Relaxed crystal structures

CaLa8Sc7O24 (P-1), relaxed in HSE06:
{"group": "P-1", "cell": {"a": 8.124, "b": 8.175, "c": 9.906, "alpha": 113.46, "beta": 113.24, "gamma": 91.81}, "sites": [["Ca", "1a", 0, 0, 0], ["La", "2i", 0.0899, 0.1469, 0.7434], ["La", "2i", 0.1063, 0.6526, 0.7502], ["La", "2i", 0.3936, 0.8411, 0.2511], ["La", "2i", 0.407, 0.3628, 0.2513], ["Sc", "1c", 0, 0.5, 0], ["Sc", "1d", 0.5, 0, 0], ["Sc", "1e", 0.5, 0.5, 0], ["Sc", "2i", 0.25, 0.2515, 0.4993], ["Sc", "2i", 0.2523, 0.7509, 0.5027], ["O", "2i", 0.0254, 0.8239, 0.5498], ["O", "2i", 0.0593, 0.5935, 0.2527], ["O", "2i", 0.0849, 0.7689, 0.0606], ["O", "2i", 0.1668, 0.2151, 0.2642], ["O", "2i", 0.2278, 0.0178, 0.9314], ["O", "2i", 0.2341, 0.5325, 0.5604], ["O", "2i", 0.2694, 0.9744, 0.4487], ["O", "2i", 0.2758, 0.4735, 0.0507], ["O", "2i", 0.3427, 0.3112, 0.751], ["O", "2i", 0.4248, 0.725, 0.9495], ["O", "2i", 0.4487, 0.908, 0.7525], ["O", "2i", 0.4711, 0.6776, 0.4442]]}

CaLa8Sc7O24 (P-1), relaxed in PBEsol:
{"group": "P-1", "cell": {"a": 8.104, "b": 8.116, "c": 9.87, "alpha": 113.57, "beta": 113.49, "gamma": 91.54}, "sites": [["Ca", "1a", 0, 0, 0], ["La", "2i", 0.1424, 0.5921, 0.7485], ["La", "2i", 0.1558, 0.1096, 0.7506], ["La", "2i", 0.3446, 0.3963, 0.2517], ["La", "2i", 0.3568, 0.9068, 0.2487], ["Sc", "1c", 0, 0.5, 0], ["Sc", "1d", 0.5, 0, 0], ["Sc", "1e", 0.5, 0.5, 0], ["Sc", "2i", 0.2498, 0.7511, 0.5009], ["Sc", "2i", 0.2514, 0.2496, 0.5018], ["O", "2i", 0.0196, 0.7067, 0.9363], ["O", "2i", 0.0286, 0.2352, 0.5579], ["O", "2i", 0.0989, 0.051, 0.2651], ["O", "2i", 0.1794, 0.4741, 0.4486], ["O", "2i", 0.1932, 0.6621, 0.2517], ["O", "2i", 0.2257, 0.424, 0.9498], ["O", "2i", 0.2969, 0.0856, 0.0677], ["O", "2i", 0.2994, 0.8446, 0.7496], ["O", "2i", 0.3253, 0.0293, 0.5614], ["O", "2i", 0.4084, 0.4423, 0.7516], ["O", "2i", 0.4751, 0.2701, 0.4486], ["O", "2i", 0.4757, 0.7749, 0.0512]]}

La8Sc7IrO24 (P-1), relaxed in HSE06:
{"group": "P-1", "cell": {"a": 8.076, "b": 8.079, "c": 9.832, "alpha": 113.46, "beta": 113.74, "gamma": 91.35}, "sites": [["La", "2i", 0.1446, 0.1005, 0.752], ["La", "2i", 0.1597, 0.6066, 0.7542], ["La", "2i", 0.3493, 0.8919, 0.2498], ["La", "2i", 0.3607, 0.4072, 0.2483], ["Sc", "1a", 0, 0, 0], ["Sc", "1c", 0, 0.5, 0], ["Sc", "1d", 0.5, 0, 0], ["Sc", "2i", 0.2482, 0.7493, 0.4996], ["Sc", "2i", 0.2491, 0.2493, 0.4964], ["Ir", "1e", 0.5, 0.5, 0], ["O", "2i", 0.0165, 0.2233, 0.9456], ["O", "2i", 0.0249, 0.7291, 0.552], ["O", "2i", 0.0925, 0.5589, 0.2494], ["O", "2i", 0.1765, 0.9741, 0.4471], ["O", "2i", 0.1957, 0.1586, 0.2495], ["O", "2i", 0.2233, 0.9285, 0.9465], ["O", "2i", 0.2758, 0.5685, 0.0475], ["O", "2i", 0.3165, 0.3435, 0.7511], ["O", "2i", 0.3236, 0.5269, 0.5532], ["O", "2i", 0.4071, 0.9397, 0.7502], ["O", "2i", 0.4727, 0.7708, 0.4471], ["O", "2i", 0.4801, 0.2749, 0.049]]}

La8Sc7CrO24 (P-1), relaxed in HSE06:
{"group": "P-1", "cell": {"a": 8.064, "b": 8.066, "c": 9.816, "alpha": 113.75, "beta": 113.59, "gamma": 91.23}, "sites": [["La", "2i", 0.1016, 0.145, 0.7511], ["La", "2i", 0.1108, 0.6506, 0.7522], ["La", "2i", 0.3938, 0.8419, 0.2474], ["La", "2i", 0.4049, 0.3612, 0.2465], ["Sc", "1a", 0, 0, 0], ["Sc", "1c", 0, 0.5, 0], ["Sc", "1d", 0.5, 0, 0], ["Sc", "2i", 0.2496, 0.2505, 0.498], ["Sc", "2i", 0.2513, 0.7513, 0.5008], ["Cr", "1e", 0.5, 0.5, 0], ["O", "2i", 0.0251, 0.8231, 0.5509], ["O", "2i", 0.0617, 0.5924, 0.2497], ["O", "2i", 0.0699, 0.7765, 0.054], ["O", "2i", 0.1585, 0.196, 0.25], ["O", "2i", 0.2228, 0.0144, 0.9447], ["O", "2i", 0.2307, 0.5282, 0.5545], ["O", "2i", 0.2727, 0.9767, 0.4508], ["O", "2i", 0.2798, 0.482, 0.0463], ["O", "2i", 0.3474, 0.3218, 0.7575], ["O", "2i", 0.4352, 0.7204, 0.9538], ["O", "2i", 0.4419, 0.9072, 0.751], ["O", "2i", 0.4726, 0.6766, 0.445]]}

La8HoSc7O24 (P-1), no spin, relaxed in HSE06:
{"group": "P-1", "cell": {"a": 8.144, "b": 8.142, "c": 9.931, "alpha": 113.69, "beta": 113.53, "gamma": 91.43}, "sites": [["La", "2i", 0.1377, 0.091, 0.7491], ["La", "2i", 0.1495, 0.6101, 0.7476], ["La", "2i", 0.344, 0.8953, 0.2529], ["La", "2i", 0.3553, 0.4031, 0.2544], ["Sc", "1a", 0, 0, 0], ["Sc", "1c", 0, 0.5, 0], ["Sc", "1d", 0.5, 0, 0], ["Sc", "2i", 0.2511, 0.7516, 0.5009], ["Sc", "2i", 0.2493, 0.2504, 0.5014], ["Ho", "1e", 0.5, 0.5, 0], ["O", "2i", 0.0239, 0.2238, 0.9489], ["O", "2i", 0.03, 0.7342, 0.5573], ["O", "2i", 0.0918, 0.5573, 0.2512], ["O", "2i", 0.1783, 0.9719, 0.4441], ["O", "2i", 0.1882, 0.1568, 0.25], ["O", "2i", 0.223, 0.9251, 0.9471], ["O", "2i", 0.2727, 0.581, 0.0611], ["O", "2i", 0.2918, 0.336, 0.7412], ["O", "2i", 0.3213, 0.5254, 0.5508], ["O", "2i", 0.4072, 0.9476, 0.7498], ["O", "2i", 0.475, 0.7696, 0.4488], ["O", "2i", 0.4808, 0.273, 0.0634]]}

La8Sc7RhO24 (P-1), relaxed in HSE06:
{"group": "P-1", "cell": {"a": 8.071, "b": 8.072, "c": 9.828, "alpha": 113.48, "beta": 113.76, "gamma": 91.29}, "sites": [["La", "2i", 0.1446, 0.1009, 0.7518], ["La", "2i", 0.1596, 0.6064, 0.754], ["La", "2i", 0.3498, 0.8911, 0.2493], ["La", "2i", 0.361, 0.4065, 0.2478], ["Sc", "1a", 0, 0, 0], ["Sc", "1c", 0, 0.5, 0], ["Sc", "1d", 0.5, 0, 0], ["Sc", "2i", 0.2482, 0.749, 0.4994], ["Sc", "2i", 0.2495, 0.2493, 0.4966], ["Rh", "1e", 0.5, 0.5, 0], ["O", "2i", 0.0157, 0.2232, 0.9453], ["O", "2i", 0.0243, 0.7284, 0.5511], ["O", "2i", 0.0924, 0.5588, 0.2492], ["O", "2i", 0.1768, 0.9745, 0.4479], ["O", "2i", 0.1957, 0.1586, 0.2496], ["O", "2i", 0.2234, 0.9292, 0.9464], ["O", "2i", 0.277, 0.5676, 0.0473], ["O", "2i", 0.3178, 0.3443, 0.7529], ["O", "2i", 0.3235, 0.5269, 0.5536], ["O", "2i", 0.4072, 0.9389, 0.7502], ["O", "2i", 0.4724, 0.7703, 0.4468], ["O", "2i", 0.4805, 0.2763, 0.0484]]}

La8Sc7VO24 (P-1), relaxed in HSE06:
{"group": "P-1", "cell": {"a": 8.065, "b": 8.069, "c": 9.83, "alpha": 113.53, "beta": 113.71, "gamma": 91.27}, "sites": [["La", "2i", 0.1446, 0.1006, 0.7511], ["La", "2i", 0.1581, 0.6068, 0.7528], ["La", "2i", 0.3487, 0.8904, 0.249], ["La", "2i", 0.3607, 0.4048, 0.2473], ["Sc", "1a", 0, 0, 0], ["Sc", "1c", 0, 0.5, 0], ["Sc", "1d", 0.5, 0, 0], ["Sc", "2i", 0.2488, 0.7489, 0.4994], ["Sc", "2i", 0.2499, 0.2496, 0.4981], ["V", "1e", 0.5, 0.5, 0], ["O", "2i", 0.0159, 0.2233, 0.9454], ["O", "2i", 0.0244, 0.7284, 0.5508], ["O", "2i", 0.0925, 0.5586, 0.2491], ["O", "2i", 0.177, 0.9743, 0.4481], ["O", "2i", 0.195, 0.1583, 0.2498], ["O", "2i", 0.2234, 0.9292, 0.9463], ["O", "2i", 0.2793, 0.5661, 0.0473], ["O", "2i", 0.3193, 0.3452, 0.7547], ["O", "2i", 0.3232, 0.5271, 0.5542], ["O", "2i", 0.4077, 0.9387, 0.7501], ["O", "2i", 0.4725, 0.7699, 0.4464], ["O", "2i", 0.4815, 0.2783, 0.0474]]}

La8YSc7O24 (P-1), relaxed in HSE06:
{"group": "P-1", "cell": {"a": 8.144, "b": 8.147, "c": 9.922, "alpha": 113.62, "beta": 113.43, "gamma": 91.46}, "sites": [["La", "2i", 0.1426, 0.5906, 0.7469], ["La", "2i", 0.1585, 0.1116, 0.749], ["La", "2i", 0.3514, 0.3998, 0.2547], ["La", "2i", 0.3627, 0.9019, 0.2526], ["Y", "1a", 0, 0, 0], ["Sc", "1c", 0, 0.5, 0], ["Sc", "1d", 0.5, 0, 0], ["Sc", "1e", 0.5, 0.5, 0], ["Sc", "2i", 0.2488, 0.2478, 0.4984], ["Sc", "2i", 0.2492, 0.7499, 0.501], ["O", "2i", 0.0199, 0.7109, 0.9385], ["O", "2i", 0.0279, 0.2343, 0.5561], ["O", "2i", 0.0951, 0.0501, 0.2594], ["O", "2i", 0.1792, 0.4738, 0.4489], ["O", "2i", 0.1941, 0.6594, 0.2513], ["O", "2i", 0.2253, 0.4249, 0.949], ["O", "2i", 0.2913, 0.0832, 0.0641], ["O", "2i", 0.3017, 0.8426, 0.7497], ["O", "2i", 0.3232, 0.0273, 0.5575], ["O", "2i", 0.4068, 0.438, 0.7501], ["O", "2i", 0.4748, 0.2708, 0.4495], ["O", "2i", 0.478, 0.7759, 0.0529]]}

SrLa8Sc7O24 (P-1), relaxed in HSE06:
{"group": "P-1", "cell": {"a": 8.118, "b": 8.241, "c": 9.981, "alpha": 113.53, "beta": 113.09, "gamma": 91.86}, "sites": [["Sr", "1a", 0, 0, 0], ["La", "2i", 0.0868, 0.1502, 0.738], ["La", "2i", 0.1081, 0.6486, 0.7475], ["La", "2i", 0.3966, 0.8399, 0.2532], ["La", "2i", 0.4104, 0.3685, 0.2525], ["Sc", "1c", 0, 0.5, 0], ["Sc", "1d", 0.5, 0, 0], ["Sc", "1e", 0.5, 0.5, 0], ["Sc", "2i", 0.2496, 0.2518, 0.4985], ["Sc", "2i", 0.2542, 0.7514, 0.5039], ["O", "2i", 0.024, 0.8229, 0.5465], ["O", "2i", 0.0593, 0.591, 0.2547], ["O", "2i", 0.0893, 0.767, 0.0717], ["O", "2i", 0.1718, 0.2292, 0.2723], ["O", "2i", 0.2263, 0.011, 0.9176], ["O", "2i", 0.2375, 0.5353, 0.5638], ["O", "2i", 0.2704, 0.9756, 0.4512], ["O", "2i", 0.2758, 0.4719, 0.0498], ["O", "2i", 0.3431, 0.3155, 0.7509], ["O", "2i", 0.425, 0.7255, 0.9504], ["O", "2i", 0.4541, 0.9071, 0.754], ["O", "2i", 0.4703, 0.6787, 0.4426]]}

La8Sc7MoO24 (P-1), relaxed in HSE06:
{"group": "P-1", "cell": {"a": 8.101, "b": 8.104, "c": 9.858, "alpha": 113.59, "beta": 113.66, "gamma": 91.41}, "sites": [["La", "2i", 0.1431, 0.0977, 0.751], ["La", "2i", 0.1561, 0.6076, 0.7516], ["La", "2i", 0.3467, 0.8925, 0.2502], ["La", "2i", 0.3587, 0.406, 0.2501], ["Sc", "1a", 0, 0, 0], ["Sc", "1c", 0, 0.5, 0], ["Sc", "1d", 0.5, 0, 0], ["Sc", "2i", 0.249, 0.2496, 0.4981], ["Sc", "2i", 0.2494, 0.7502, 0.5], ["Mo", "1e", 0.5, 0.5, 0], ["O", "2i", 0.0189, 0.2233, 0.9465], ["O", "2i", 0.0267, 0.7309, 0.5539], ["O", "2i", 0.0924, 0.5582, 0.25], ["O", "2i", 0.1767, 0.9733, 0.4459], ["O", "2i", 0.1939, 0.1581, 0.2497], ["O", "2i", 0.2232, 0.9273, 0.9467], ["O", "2i", 0.2751, 0.5715, 0.0512], ["O", "2i", 0.3087, 0.3424, 0.7486], ["O", "2i", 0.3231, 0.5267, 0.5528], ["O", "2i", 0.4073, 0.9428, 0.75], ["O", "2i", 0.4732, 0.77, 0.4467], ["O", "2i", 0.4806, 0.2749, 0.053]]}
